Relaxed structures from a DFT study of Ta at the coincidence interface of Mo(110) with Si-terminated 3C-SiC(111)

They can include metastable forms and reference structures, such as a clean host or a free molecule. Learned potentials proposed many of the starting structures, and made any amorphous part.

A slab (C40Mo69Si40Ta, net moment 2 μB), relaxed in r2SCAN with the first 32 atoms held:
150
Lattice="-2.7286 7.7175 0 -10.9142 0 0 0 0 34.14" pbc="T T F"
Si -5.492 0.038 13.994
Si -0.035 0.038 13.994
Si -10.912 3.148 14.042
Si -5.455 3.148 14.042
Si -8.202 4.701 14.045
Si -2.745 4.701 14.045
Si -10.917 6.227 13.978
Si -5.46 6.227 13.978
Si -8.182 1.572 14.055
Si -2.725 1.572 14.055
C -7.278 0.025 14.513
C -1.821 0.025 14.513
C -10.006 4.699 14.537
C -4.549 4.699 14.537
C -12.711 6.24 14.628
C -7.254 6.24 14.628
C -7.26 3.145 14.731
C -1.803 3.145 14.731
C -10.028 1.592 14.758
C -4.571 1.592 14.758
Mo -12.339 5.031 16.548
Mo -6.882 5.031 16.548
Mo -11.343 2.441 16.65
Mo -8.581 2.448 16.601
Mo -5.886 2.441 16.65
Mo -3.124 2.448 16.601
Mo -13.046 7.61 16.584
Mo -10.358 7.602 16.65
Mo -7.589 7.61 16.584
Mo -4.901 7.602 16.65
Mo -9.587 5.02 16.657
Mo -4.13 5.02 16.657
Si -5.511 0.048 6.502
Si -0.054 0.048 6.502
Si -8.242 1.587 6.505
Si -2.785 1.587 6.505
Si -10.969 3.136 6.501
Si -5.512 3.136 6.501
Si -8.239 4.677 6.5
Si -2.782 4.677 6.5
Si -10.966 6.224 6.502
Si -5.509 6.224 6.502
C -7.318 0.047 7.099
C -1.861 0.047 7.099
C -10.051 1.594 7.099
C -4.594 1.594 7.099
C -7.324 3.131 7.096
C -1.867 3.131 7.096
C -10.049 4.68 7.095
C -4.592 4.68 7.095
C -12.776 6.221 7.095
C -7.318 6.221 7.094
Si -7.311 0.047 8.999
Si -1.854 0.047 8.999
Si -10.044 1.594 9.001
Si -4.587 1.594 9.001
Si -7.317 3.132 8.998
Si -1.86 3.132 8.998
Si -10.041 4.679 8.997
Si -4.584 4.679 8.997
Si -12.766 6.221 8.996
Si -7.309 6.221 8.996
C -9.122 0.054 9.605
C -3.665 0.054 9.605
C -6.401 1.59 9.619
C -0.944 1.59 9.62
C -9.128 3.137 9.62
C -3.671 3.137 9.62
C -11.852 4.671 9.606
C -6.395 4.671 9.606
C -9.117 6.221 9.611
C -3.66 6.221 9.612
Si -3.655 0.05 11.498
Si -9.112 0.05 11.498
Si -6.394 1.593 11.516
Si -0.937 1.593 11.516
Si -9.121 3.14 11.52
Si -3.664 3.14 11.52
Si -11.844 4.675 11.501
Si -6.387 4.675 11.5
Si -9.115 6.217 11.507
Si -3.658 6.217 11.507
C -10.913 0.052 12.111
C -5.456 0.053 12.111
C -8.213 1.605 12.144
C -2.756 1.604 12.143
C -10.937 3.124 12.139
C -5.48 3.124 12.139
C -8.185 4.675 12.132
C -2.728 4.674 12.132
C -10.934 6.219 12.082
C -5.477 6.219 12.082
Mo -9.495 1.162 18.833
Mo -6.761 1.179 18.795
Mo -4.041 1.16 18.834
Mo -1.301 1.179 18.792
Mo -10.44 3.727 18.785
Mo -7.706 3.747 18.819
Mo -4.986 3.728 18.783
Mo -2.248 3.746 18.821
Mo -11.346 6.299 18.822
Mo -8.591 6.314 18.836
Mo -5.892 6.3 18.827
Mo -3.131 6.315 18.838
Mo -11.335 2.452 21.039
Mo -8.603 2.452 21.034
Mo -5.87 2.453 21.038
Mo -3.146 2.452 21.015
Mo -12.227 5.019 21.042
Mo -9.511 5.036 21.05
Mo -6.782 5.025 21.031
Mo -13.148 7.595 21.025
Mo -7.701 7.602 21.044
Mo -4.051 5.028 21.053
Mo -10.419 7.588 21.059
Mo -4.966 7.594 21.06
Mo -9.511 1.168 23.272
Mo -6.786 1.153 23.273
Mo -4.062 1.158 23.273
Mo -1.326 1.168 23.251
Mo -7.691 3.74 23.274
Mo -4.962 3.735 23.255
Mo -2.228 3.745 23.279
Mo -10.418 3.754 23.276
Mo -11.33 6.318 23.286
Mo -8.6 6.305 23.29
Mo -5.877 6.314 23.253
Mo -3.138 6.308 23.256
Mo -5.882 2.442 25.503
Mo -11.312 2.462 25.491
Mo -8.601 2.456 25.465
Mo -3.142 2.458 25.503
Mo -12.24 5.042 25.533
Mo -9.522 5.03 25.523
Mo -6.794 5.029 25.499
Mo -4.058 5.034 25.477
Mo -13.134 7.593 25.498
Mo -10.413 7.593 25.52
Mo -7.693 7.58 25.525
Mo -4.963 7.599 25.49
Mo -1.273 1.123 27.631
Mo -9.586 1.235 27.599
Mo -6.841 1.305 27.576
Mo -10.388 3.619 27.561
Mo -7.61 3.695 27.608
Mo -2.294 3.714 27.575
Mo -4.995 3.788 27.632
Mo -5.742 6.275 27.635
Mo -3.231 6.338 27.632
Ta -4.011 1.189 27.676

A slab (C40Mo69Si40Ta, net moment 0.9 μB), relaxed in r2SCAN with the first 32 atoms held:
150
Lattice="-2.7286 7.7175 0 -10.9142 0 0 0 0 34.14" pbc="T T F"
Si -5.492 0.038 13.994
Si -0.035 0.038 13.994
Si -10.912 3.148 14.042
Si -5.455 3.148 14.042
Si -8.202 4.701 14.045
Si -2.745 4.701 14.045
Si -10.917 6.227 13.978
Si -5.46 6.227 13.978
Si -8.182 1.572 14.055
Si -2.725 1.572 14.055
C -7.278 0.025 14.513
C -1.821 0.025 14.513
C -10.006 4.699 14.537
C -4.549 4.699 14.537
C -12.711 6.24 14.628
C -7.254 6.24 14.628
C -7.26 3.145 14.731
C -1.803 3.145 14.731
C -10.028 1.592 14.758
C -4.571 1.592 14.758
Mo -12.339 5.031 16.548
Mo -6.882 5.031 16.548
Mo -11.343 2.441 16.65
Mo -8.581 2.448 16.601
Mo -5.886 2.441 16.65
Mo -3.124 2.448 16.601
Mo -13.046 7.61 16.584
Mo -10.358 7.602 16.65
Mo -7.589 7.61 16.584
Mo -4.901 7.602 16.65
Mo -9.587 5.02 16.657
Mo -4.13 5.02 16.657
Ta -4.345 1.697 5.182
Si -2.021 1.665 6.058
Si -5.591 3.315 6.448
Si -2.832 4.515 6.385
Si -8.31 7.664 6.388
Si -10.905 0.049 6.534
Si -8.212 1.585 6.515
Si -8.234 4.696 6.504
Si -10.98 6.187 6.467
Si -10.944 3.083 6.58
Si -5.492 6.306 6.559
C -12.789 6.151 6.995
C -7.337 0.011 7.085
C -1.766 0.061 7.11
C -4.675 1.618 7.077
C -7.342 3.159 7.105
C -10.03 4.668 7.06
C -4.619 4.738 7.138
C -7.315 6.232 7.11
C -9.981 1.575 7.159
C -1.775 3.158 7.198
Si -12.777 6.198 8.948
Si -7.317 0.033 8.989
Si -1.838 0.067 8.991
Si -10.024 1.584 9.035
Si -4.595 1.603 8.985
Si -7.321 3.145 9.01
Si -1.85 3.126 9.023
Si -10.045 4.67 8.992
Si -4.59 4.699 9.01
Si -7.311 6.225 9.004
C -9.122 0.028 9.599
C -3.664 0.068 9.584
C -6.406 1.588 9.602
C -0.931 1.589 9.645
C -9.125 3.141 9.632
C -3.68 3.139 9.612
C -11.85 4.676 9.606
C -6.4 4.677 9.62
C -9.119 6.216 9.605
C -3.656 6.229 9.607
Si -9.112 0.038 11.495
Si -3.654 0.058 11.49
Si -6.397 1.592 11.509
Si -0.934 1.59 11.526
Si -9.121 3.143 11.528
Si -3.669 3.138 11.517
Si -11.843 4.679 11.499
Si -6.389 4.677 11.507
Si -9.116 6.215 11.507
Si -3.652 6.221 11.502
C -10.91 0.05 12.116
C -5.457 0.053 12.105
C -8.214 1.6 12.136
C -2.757 1.606 12.143
C -10.937 3.126 12.141
C -5.483 3.123 12.139
C -8.185 4.676 12.137
C -2.729 4.673 12.126
C -10.931 6.217 12.086
C -5.476 6.225 12.076
Mo -9.496 1.162 18.837
Mo -6.759 1.18 18.796
Mo -4.041 1.16 18.834
Mo -1.302 1.18 18.791
Mo -10.439 3.727 18.785
Mo -7.705 3.746 18.818
Mo -4.986 3.729 18.785
Mo -2.249 3.746 18.82
Mo -11.346 6.299 18.824
Mo -8.591 6.314 18.835
Mo -5.892 6.299 18.83
Mo -3.132 6.316 18.836
Mo -3.147 2.45 21.023
Mo -11.34 2.457 21.04
Mo -8.603 2.452 21.03
Mo -5.871 2.451 21.038
Mo -12.229 5.021 21.035
Mo -9.51 5.034 21.048
Mo -6.784 5.028 21.035
Mo -13.152 7.597 21.026
Mo -7.7 7.605 21.049
Mo -4.045 5.023 21.054
Mo -10.416 7.583 21.062
Mo -4.967 7.593 21.058
Mo -9.512 1.168 23.26
Mo -6.791 1.161 23.273
Mo -4.062 1.154 23.288
Mo -1.327 1.162 23.253
Mo -7.69 3.744 23.276
Mo -4.964 3.734 23.25
Mo -2.231 3.733 23.29
Mo -10.416 3.756 23.267
Mo -11.327 6.321 23.273
Mo -8.596 6.316 23.299
Mo -5.87 6.312 23.251
Mo -3.142 6.307 23.256
Mo -5.86 2.426 25.503
Mo -11.314 2.453 25.484
Mo -8.613 2.467 25.456
Mo -3.144 2.461 25.52
Mo -12.234 5.025 25.53
Mo -9.526 5.044 25.526
Mo -6.792 5.023 25.495
Mo -4.054 5.025 25.456
Mo -13.13 7.591 25.482
Mo -10.425 7.604 25.527
Mo -7.684 7.579 25.484
Mo -4.982 7.608 25.502
Mo -6.859 1.313 27.533
Mo -2.257 3.731 27.537
Mo -1.253 1.117 27.595
Mo -9.599 1.257 27.6
Mo -10.39 3.624 27.573
Mo -7.635 3.655 27.578
Mo -4.969 3.83 27.623
Mo -3.233 6.338 27.635
Mo -5.639 6.16 27.671

A slab (C40Mo69Si40Ta, net moment 2 μB), relaxed in r2SCAN with the first 32 atoms held:
150
Lattice="-2.7286 7.7175 0 -10.9142 0 0 0 0 34.14" pbc="T T F"
Si -5.492 0.038 13.994
Si -0.035 0.038 13.994
Si -10.912 3.148 14.042
Si -5.455 3.148 14.042
Si -8.202 4.701 14.045
Si -2.745 4.701 14.045
Si -10.917 6.227 13.978
Si -5.46 6.227 13.978
Si -8.182 1.572 14.055
Si -2.725 1.572 14.055
C -7.278 0.025 14.513
C -1.821 0.025 14.513
C -10.006 4.699 14.537
C -4.549 4.699 14.537
C -12.711 6.24 14.628
C -7.254 6.24 14.628
C -7.26 3.145 14.731
C -1.803 3.145 14.731
C -10.028 1.592 14.758
C -4.571 1.592 14.758
Mo -12.339 5.031 16.548
Mo -6.882 5.031 16.548
Mo -11.343 2.441 16.65
Mo -8.581 2.448 16.601
Mo -5.886 2.441 16.65
Mo -3.124 2.448 16.601
Mo -13.046 7.61 16.584
Mo -10.358 7.602 16.65
Mo -7.589 7.61 16.584
Mo -4.901 7.602 16.65
Mo -9.587 5.02 16.657
Mo -4.13 5.02 16.657
Si -5.511 0.048 6.503
Si -0.054 0.048 6.503
Si -8.242 1.587 6.505
Si -2.785 1.587 6.505
Si -10.969 3.136 6.502
Si -5.512 3.136 6.501
Si -8.239 4.677 6.5
Si -2.781 4.677 6.501
Si -10.966 6.224 6.502
Si -5.509 6.224 6.502
C -7.318 0.047 7.099
C -1.861 0.047 7.099
C -10.051 1.594 7.099
C -4.594 1.594 7.099
C -7.324 3.131 7.096
C -1.867 3.131 7.096
C -10.049 4.68 7.096
C -4.592 4.68 7.096
C -12.776 6.221 7.095
C -7.318 6.221 7.095
Si -7.311 0.047 8.999
Si -1.854 0.047 8.999
Si -10.044 1.594 9.001
Si -4.587 1.594 9.001
Si -7.317 3.132 8.998
Si -1.86 3.132 8.998
Si -10.041 4.679 8.997
Si -4.584 4.679 8.997
Si -12.766 6.221 8.997
Si -7.309 6.221 8.996
C -9.122 0.054 9.606
C -3.665 0.054 9.606
C -6.401 1.59 9.62
C -0.944 1.59 9.62
C -9.128 3.137 9.62
C -3.671 3.137 9.62
C -11.852 4.671 9.606
C -6.395 4.671 9.606
C -9.117 6.221 9.612
C -3.66 6.221 9.612
Si -9.112 0.05 11.498
Si -3.654 0.05 11.498
Si -6.395 1.593 11.516
Si -0.937 1.593 11.516
Si -9.121 3.14 11.52
Si -3.664 3.14 11.52
Si -11.844 4.675 11.501
Si -6.387 4.675 11.501
Si -9.115 6.217 11.507
Si -3.658 6.217 11.507
C -10.913 0.052 12.111
C -5.456 0.053 12.111
C -8.213 1.604 12.144
C -2.756 1.604 12.143
C -10.936 3.124 12.139
C -5.479 3.124 12.139
C -8.185 4.675 12.132
C -2.728 4.674 12.132
C -10.934 6.219 12.082
C -5.477 6.219 12.082
Mo -9.497 1.161 18.832
Mo -6.76 1.18 18.795
Mo -4.041 1.16 18.834
Mo -1.303 1.176 18.792
Mo -10.442 3.725 18.786
Mo -7.707 3.745 18.82
Mo -4.986 3.728 18.781
Mo -2.249 3.745 18.821
Mo -11.346 6.299 18.825
Mo -8.592 6.314 18.835
Mo -5.893 6.298 18.825
Mo -3.131 6.313 18.838
Mo -5.875 2.448 21.038
Mo -11.335 2.452 21.038
Mo -8.604 2.451 21.036
Mo -3.149 2.452 21.014
Mo -12.231 5.016 21.048
Mo -6.781 5.024 21.027
Mo -4.054 5.027 21.05
Mo -13.15 7.594 21.028
Mo -7.702 7.599 21.04
Mo -9.512 5.033 21.055
Mo -10.424 7.583 21.059
Mo -4.966 7.595 21.059
Mo -1.332 1.168 23.249
Mo -6.782 1.148 23.27
Mo -9.515 1.166 23.27
Mo -4.063 1.156 23.274
Mo -7.697 3.732 23.279
Mo -4.963 3.736 23.256
Mo -2.227 3.747 23.278
Mo -10.421 3.752 23.278
Mo -11.33 6.317 23.283
Mo -8.604 6.298 23.287
Mo -5.884 6.309 23.254
Mo -3.142 6.31 23.256
Mo -8.6 2.448 25.465
Mo -5.888 2.44 25.492
Mo -11.301 2.454 25.515
Mo -3.144 2.454 25.508
Mo -12.255 5.037 25.539
Mo -9.526 5.026 25.526
Mo -6.798 5.03 25.503
Mo -4.073 5.02 25.475
Mo -13.151 7.579 25.485
Mo -10.418 7.59 25.529
Mo -7.687 7.58 25.53
Mo -4.959 7.592 25.482
Mo -1.3 1.119 27.633
Mo -3.998 1.189 27.561
Mo -6.782 1.269 27.571
Mo -10.418 3.653 27.561
Mo -7.631 3.658 27.602
Mo -2.297 3.729 27.573
Mo -4.997 3.782 27.628
Mo -5.777 6.272 27.639
Ta -9.549 1.154 27.67
Mo -3.281 6.341 27.657

A slab (C40Mo69Si40Ta, net moment 2 μB), relaxed in r2SCAN with the first 32 atoms held:
150
Lattice="-2.7286 7.7175 0 -10.9142 0 0 0 0 34.14" pbc="T T F"
Si -5.492 0.038 13.994
Si -0.035 0.038 13.994
Si -10.912 3.148 14.042
Si -5.455 3.148 14.042
Si -8.202 4.701 14.045
Si -2.745 4.701 14.045
Si -10.917 6.227 13.978
Si -5.46 6.227 13.978
Si -8.182 1.572 14.055
Si -2.725 1.572 14.055
C -7.278 0.025 14.513
C -1.821 0.025 14.513
C -10.006 4.699 14.537
C -4.549 4.699 14.537
C -12.711 6.24 14.628
C -7.254 6.24 14.628
C -7.26 3.145 14.731
C -1.803 3.145 14.731
C -10.028 1.592 14.758
C -4.571 1.592 14.758
Mo -12.339 5.031 16.548
Mo -6.882 5.031 16.548
Mo -11.343 2.441 16.65
Mo -8.581 2.448 16.601
Mo -5.886 2.441 16.65
Mo -3.124 2.448 16.601
Mo -13.046 7.61 16.584
Mo -10.358 7.602 16.65
Mo -7.589 7.61 16.584
Mo -4.901 7.602 16.65
Mo -9.587 5.02 16.657
Mo -4.13 5.02 16.657
Si -5.511 0.049 6.502
Si -0.054 0.049 6.502
Si -8.242 1.587 6.504
Si -2.785 1.587 6.504
Si -10.97 3.136 6.5
Si -5.512 3.136 6.5
Si -8.239 4.677 6.5
Si -2.782 4.677 6.5
Si -10.966 6.224 6.501
Si -5.509 6.224 6.501
C -7.318 0.047 7.098
C -1.861 0.047 7.098
C -10.051 1.594 7.099
C -4.594 1.594 7.098
C -7.324 3.131 7.096
C -1.867 3.131 7.095
C -10.049 4.68 7.095
C -4.592 4.68 7.095
C -12.776 6.221 7.094
C -7.318 6.221 7.094
Si -7.311 0.047 8.998
Si -1.854 0.047 8.998
Si -10.044 1.594 9
Si -4.587 1.594 9
Si -7.317 3.132 8.998
Si -1.86 3.132 8.998
Si -10.041 4.679 8.997
Si -4.584 4.679 8.997
Si -12.766 6.221 8.996
Si -7.309 6.221 8.996
C -9.122 0.054 9.605
C -3.665 0.054 9.605
C -6.401 1.591 9.619
C -0.944 1.591 9.619
C -9.128 3.138 9.62
C -3.671 3.137 9.619
C -11.853 4.671 9.605
C -6.395 4.671 9.605
C -9.118 6.221 9.611
C -3.66 6.221 9.611
Si -9.112 0.05 11.497
Si -3.654 0.05 11.497
Si -6.395 1.593 11.515
Si -0.937 1.593 11.516
Si -9.121 3.14 11.519
Si -3.664 3.14 11.519
Si -11.844 4.675 11.5
Si -6.387 4.675 11.5
Si -9.115 6.217 11.506
Si -3.658 6.217 11.507
C -10.913 0.053 12.111
C -5.456 0.053 12.111
C -8.213 1.605 12.143
C -2.756 1.604 12.143
C -10.937 3.124 12.139
C -5.479 3.124 12.139
C -8.185 4.675 12.131
C -2.728 4.674 12.131
C -10.934 6.219 12.082
C -5.477 6.219 12.082
Mo -9.496 1.161 18.833
Mo -6.761 1.178 18.795
Mo -4.041 1.16 18.834
Mo -1.304 1.177 18.794
Mo -10.442 3.725 18.785
Mo -7.707 3.747 18.82
Mo -4.985 3.725 18.785
Mo -2.248 3.747 18.82
Mo -11.345 6.301 18.823
Mo -8.592 6.313 18.837
Mo -5.892 6.299 18.827
Mo -3.131 6.313 18.838
Mo -3.149 2.446 21.02
Mo -11.336 2.452 21.039
Mo -8.604 2.451 21.036
Mo -5.875 2.452 21.034
Mo -12.231 5.013 21.046
Mo -6.78 5.022 21.03
Mo -13.15 7.594 21.025
Mo -7.703 7.6 21.04
Mo -9.512 5.036 21.055
Mo -4.053 5.027 21.053
Mo -10.424 7.585 21.06
Mo -4.965 7.59 21.058
Mo -6.782 1.149 23.279
Mo -9.518 1.169 23.273
Mo -4.059 1.167 23.264
Mo -1.326 1.169 23.253
Mo -7.692 3.731 23.27
Mo -4.957 3.735 23.252
Mo -2.227 3.749 23.276
Mo -10.422 3.751 23.279
Mo -11.336 6.322 23.285
Mo -8.604 6.294 23.283
Mo -5.883 6.313 23.259
Mo -3.136 6.307 23.256
Mo -8.607 2.448 25.473
Mo -3.148 2.45 25.523
Mo -11.314 2.462 25.498
Mo -5.885 2.452 25.502
Mo -12.251 5.034 25.543
Mo -9.524 5.023 25.522
Mo -6.776 4.988 25.5
Mo -4.056 5.031 25.482
Mo -13.144 7.595 25.51
Mo -10.453 7.589 25.525
Mo -4.95 7.596 25.487
Ta -7.711 7.561 25.586
Mo -1.29 1.138 27.638
Mo -9.597 1.238 27.622
Mo -3.965 1.232 27.637
Mo -6.818 1.314 27.58
Mo -10.384 3.613 27.57
Mo -7.595 3.681 27.631
Mo -2.284 3.735 27.577
Mo -4.988 3.789 27.649
Mo -5.754 6.294 27.641
Mo -3.249 6.342 27.645

A slab (C40Mo69Si40Ta, net moment 2 μB), relaxed in r2SCAN with the first 32 atoms held:
150
Lattice="-2.7286 7.7175 0 -10.9142 0 0 0 0 34.14" pbc="T T F"
Si -5.492 0.038 13.994
Si -0.035 0.038 13.994
Si -10.912 3.148 14.042
Si -5.455 3.148 14.042
Si -8.202 4.701 14.045
Si -2.745 4.701 14.045
Si -10.917 6.227 13.978
Si -5.46 6.227 13.978
Si -8.182 1.572 14.055
Si -2.725 1.572 14.055
C -7.278 0.025 14.513
C -1.821 0.025 14.513
C -10.006 4.699 14.537
C -4.549 4.699 14.537
C -12.711 6.24 14.628
C -7.254 6.24 14.628
C -7.26 3.145 14.731
C -1.803 3.145 14.731
C -10.028 1.592 14.758
C -4.571 1.592 14.758
Mo -12.339 5.031 16.548
Mo -6.882 5.031 16.548
Mo -11.343 2.441 16.65
Mo -8.581 2.448 16.601
Mo -5.886 2.441 16.65
Mo -3.124 2.448 16.601
Mo -13.046 7.61 16.584
Mo -10.358 7.602 16.65
Mo -7.589 7.61 16.584
Mo -4.901 7.602 16.65
Mo -9.587 5.02 16.657
Mo -4.13 5.02 16.657
Si -5.511 0.048 6.502
Si -0.054 0.048 6.502
Si -8.242 1.587 6.505
Si -2.785 1.587 6.505
Si -10.969 3.136 6.501
Si -5.512 3.136 6.501
Si -8.239 4.677 6.5
Si -2.782 4.677 6.5
Si -10.966 6.224 6.502
Si -5.509 6.224 6.502
C -7.318 0.047 7.099
C -1.861 0.047 7.099
C -10.051 1.594 7.099
C -4.594 1.594 7.099
C -7.324 3.131 7.096
C -1.867 3.131 7.096
C -10.049 4.68 7.095
C -4.592 4.68 7.095
C -12.776 6.221 7.095
C -7.318 6.221 7.094
Si -7.311 0.047 8.999
Si -1.854 0.047 8.999
Si -10.044 1.594 9.001
Si -4.587 1.594 9.001
Si -7.317 3.132 8.998
Si -1.86 3.132 8.998
Si -10.041 4.679 8.997
Si -4.584 4.679 8.997
Si -12.766 6.221 8.997
Si -7.309 6.221 8.996
C -9.122 0.054 9.606
C -3.665 0.054 9.605
C -6.401 1.59 9.62
C -0.944 1.59 9.62
C -9.128 3.137 9.62
C -3.671 3.137 9.62
C -11.852 4.671 9.606
C -6.395 4.671 9.606
C -9.117 6.221 9.612
C -3.66 6.221 9.612
Si -3.654 0.05 11.498
Si -9.112 0.05 11.498
Si -6.394 1.593 11.516
Si -0.937 1.593 11.516
Si -9.121 3.14 11.52
Si -3.664 3.14 11.52
Si -11.844 4.675 11.501
Si -6.387 4.675 11.5
Si -9.115 6.217 11.507
Si -3.658 6.217 11.507
C -10.913 0.052 12.111
C -5.456 0.053 12.111
C -8.213 1.605 12.144
C -2.756 1.604 12.143
C -10.936 3.124 12.139
C -5.48 3.124 12.139
C -8.185 4.675 12.132
C -2.728 4.674 12.132
C -10.934 6.219 12.082
C -5.477 6.219 12.082
Mo -9.496 1.16 18.832
Mo -6.761 1.179 18.796
Mo -4.041 1.16 18.835
Mo -1.302 1.177 18.792
Mo -10.441 3.725 18.786
Mo -7.707 3.746 18.82
Mo -4.987 3.727 18.782
Mo -2.248 3.746 18.822
Mo -11.345 6.3 18.823
Mo -8.592 6.313 18.835
Mo -5.893 6.301 18.827
Mo -3.131 6.312 18.839
Mo -11.331 2.449 21.037
Mo -8.604 2.45 21.037
Mo -5.874 2.453 21.037
Mo -3.147 2.451 21.013
Mo -12.228 5.014 21.048
Mo -6.784 5.024 21.029
Mo -4.055 5.03 21.05
Mo -13.147 7.592 21.025
Mo -7.703 7.603 21.045
Mo -9.512 5.036 21.054
Mo -10.422 7.585 21.061
Mo -4.965 7.591 21.057
Mo -1.322 1.162 23.25
Mo -6.789 1.149 23.278
Mo -4.069 1.147 23.26
Mo -9.51 1.164 23.277
Mo -7.697 3.738 23.275
Mo -4.968 3.737 23.254
Mo -10.415 3.752 23.282
Mo -2.223 3.754 23.258
Mo -11.33 6.32 23.289
Mo -8.605 6.297 23.291
Mo -5.886 6.31 23.254
Mo -3.134 6.308 23.255
Mo -8.602 2.45 25.482
Mo -5.909 2.444 25.496
Mo -11.297 2.458 25.496
Ta -3.145 2.45 25.502
Mo -9.522 5.03 25.529
Mo -6.802 5.027 25.515
Mo -4.069 5.049 25.484
Mo -13.133 7.591 25.514
Mo -10.413 7.588 25.53
Mo -4.952 7.569 25.485
Mo -12.246 5.036 25.553
Mo -7.689 7.582 25.553
Mo -1.302 1.124 27.632
Mo -9.598 1.227 27.624
Mo -4.018 1.155 27.614
Mo -6.816 1.29 27.581
Mo -10.392 3.609 27.578
Mo -7.605 3.673 27.626
Mo -2.274 3.746 27.613
Mo -4.991 3.775 27.632
Mo -5.772 6.289 27.649
Mo -3.248 6.33 27.649

A slab (C40Mo69Si40Ta, net moment 2 μB), relaxed in r2SCAN with the first 32 atoms held:
150
Lattice="-2.7286 7.7175 0 -10.9142 0 0 0 0 34.14" pbc="T T F"
Si -5.492 0.038 13.994
Si -0.035 0.038 13.994
Si -10.912 3.148 14.042
Si -5.455 3.148 14.042
Si -8.202 4.701 14.045
Si -2.745 4.701 14.045
Si -10.917 6.227 13.978
Si -5.46 6.227 13.978
Si -8.182 1.572 14.055
Si -2.725 1.572 14.055
C -7.278 0.025 14.513
C -1.821 0.025 14.513
C -10.006 4.699 14.537
C -4.549 4.699 14.537
C -12.711 6.24 14.628
C -7.254 6.24 14.628
C -7.26 3.145 14.731
C -1.803 3.145 14.731
C -10.028 1.592 14.758
C -4.571 1.592 14.758
Mo -12.339 5.031 16.548
Mo -6.882 5.031 16.548
Mo -11.343 2.441 16.65
Mo -8.581 2.448 16.601
Mo -5.886 2.441 16.65
Mo -3.124 2.448 16.601
Mo -13.046 7.61 16.584
Mo -10.358 7.602 16.65
Mo -7.589 7.61 16.584
Mo -4.901 7.602 16.65
Mo -9.587 5.02 16.657
Mo -4.13 5.02 16.657
Si -5.511 0.048 6.502
Si -0.054 0.048 6.502
Si -8.242 1.587 6.505
Si -2.785 1.587 6.505
Si -10.969 3.136 6.501
Si -5.512 3.136 6.501
Si -8.239 4.677 6.5
Si -2.781 4.677 6.5
Si -10.966 6.224 6.502
Si -5.509 6.224 6.502
C -7.318 0.047 7.099
C -1.861 0.047 7.099
C -10.051 1.594 7.099
C -4.594 1.594 7.099
C -7.324 3.131 7.096
C -1.866 3.131 7.096
C -10.049 4.68 7.095
C -4.592 4.68 7.095
C -12.775 6.221 7.094
C -7.318 6.221 7.094
Si -7.311 0.047 8.998
Si -1.854 0.047 8.998
Si -10.044 1.594 9.001
Si -4.587 1.594 9.001
Si -7.317 3.132 8.998
Si -1.86 3.132 8.998
Si -10.041 4.679 8.997
Si -4.584 4.679 8.997
Si -12.766 6.221 8.996
Si -7.309 6.221 8.996
C -9.122 0.054 9.605
C -3.665 0.054 9.605
C -6.401 1.59 9.619
C -0.944 1.59 9.619
C -9.128 3.137 9.62
C -3.671 3.137 9.62
C -11.852 4.671 9.606
C -6.395 4.671 9.606
C -9.117 6.221 9.611
C -3.66 6.221 9.611
Si -3.654 0.05 11.498
Si -9.112 0.05 11.498
Si -6.394 1.593 11.516
Si -0.937 1.593 11.516
Si -9.121 3.14 11.52
Si -3.663 3.14 11.52
Si -11.844 4.674 11.501
Si -6.387 4.675 11.5
Si -9.114 6.217 11.507
Si -3.657 6.217 11.507
C -10.913 0.052 12.111
C -5.456 0.053 12.111
C -8.213 1.605 12.144
C -2.756 1.604 12.143
C -10.936 3.124 12.139
C -5.479 3.124 12.139
C -8.185 4.675 12.132
C -2.728 4.674 12.132
C -10.934 6.219 12.082
C -5.477 6.219 12.082
Mo -9.495 1.16 18.831
Mo -6.759 1.179 18.796
Mo -4.039 1.159 18.834
Mo -1.3 1.177 18.791
Mo -10.439 3.725 18.786
Mo -7.705 3.745 18.821
Mo -4.984 3.726 18.783
Mo -2.247 3.745 18.822
Mo -11.345 6.299 18.823
Mo -8.59 6.312 18.837
Mo -5.891 6.299 18.827
Mo -3.13 6.311 18.84
Mo -11.329 2.45 21.039
Mo -5.867 2.449 21.037
Mo -3.143 2.448 21.015
Mo -8.6 2.451 21.037
Mo -12.226 5.014 21.045
Mo -6.778 5.021 21.029
Mo -13.146 7.593 21.026
Mo -7.701 7.6 21.042
Mo -9.51 5.036 21.052
Mo -4.049 5.026 21.052
Mo -10.421 7.585 21.06
Mo -4.963 7.591 21.061
Mo -5.875 6.316 23.248
Mo -6.783 1.145 23.273
Mo -9.511 1.162 23.277
Mo -4.056 1.158 23.274
Mo -1.322 1.166 23.253
Mo -10.417 3.749 23.279
Mo -7.694 3.726 23.264
Mo -4.955 3.728 23.256
Mo -2.22 3.743 23.273
Mo -11.329 6.319 23.284
Mo -8.6 6.301 23.289
Mo -3.131 6.305 23.257
Mo -8.594 2.442 25.48
Mo -5.882 2.426 25.501
Mo -11.31 2.454 25.498
Mo -3.132 2.45 25.517
Mo -12.237 5.031 25.544
Mo -9.541 5.023 25.529
Ta -6.787 5.026 25.518
Mo -4.039 5.027 25.486
Mo -13.132 7.589 25.505
Mo -10.414 7.587 25.526
Mo -7.688 7.613 25.544
Mo -4.948 7.591 25.488
Mo -1.286 1.122 27.633
Mo -9.593 1.218 27.612
Mo -3.983 1.191 27.584
Mo -6.814 1.28 27.589
Mo -10.395 3.599 27.576
Mo -2.271 3.712 27.581
Mo -4.991 3.771 27.646
Mo -3.242 6.325 27.642
Mo -7.585 3.622 27.665
Mo -5.726 6.287 27.678
